Relaxed crystal structures

InTeI (P21/c), relaxed in rev-vdW-DF2:
{"group": "P2_1/c", "cell": {"a": 8.001, "b": 7.739, "c": 8.493, "beta": 117.37}, "sites": [["In", "4e", 0.0307, 0.1971, 0.3876], ["Te", "4e", 0.1995, 0.6373, 0.9378], ["I", "4e", 0.3387, 0.1038, 0.1041]]}

CaIF (P4/nmm), relaxed in rev-vdW-DF2:
{"group": "P4/nmm", "origin": 2, "cell": {"a": 3.99, "c": 9.028}, "sites": [["Ca", "2c", 0.25, 0.25, 0.1402], ["F", "2a", 0.75, 0.25, 0], ["I", "2c", 0.25, 0.25, 0.6771]]}

SrIF (R-3m), relaxed in rev-vdW-DF2:
{"group": "R-3m", "cell": {"a": 4.347, "c": 32.148}, "sites": [["Sr", "6c", 0, 0, 0.3842], ["F", "6c", 0, 0, 0.3078], ["I", "6c", 0, 0, 0.1136]]}

AcOI (P4/nmm), relaxed in rev-vdW-DF2:
{"group": "P4/nmm", "origin": 2, "cell": {"a": 4.301, "c": 9}, "sites": [["Ac", "2c", 0.25, 0.25, 0.1381], ["O", "2a", 0.75, 0.25, 0], ["I", "2c", 0.25, 0.25, 0.6556]]}

BaIBr (P3m1), relaxed in rev-vdW-DF2:
{"group": "P3m1", "cell": {"a": 5.021, "c": 6.224}, "sites": [["Ba", "1a", 0, 0, 0], ["Br", "1b", "1/3", "2/3", 0.2204], ["I", "1c", "2/3", "1/3", 0.6944]]}
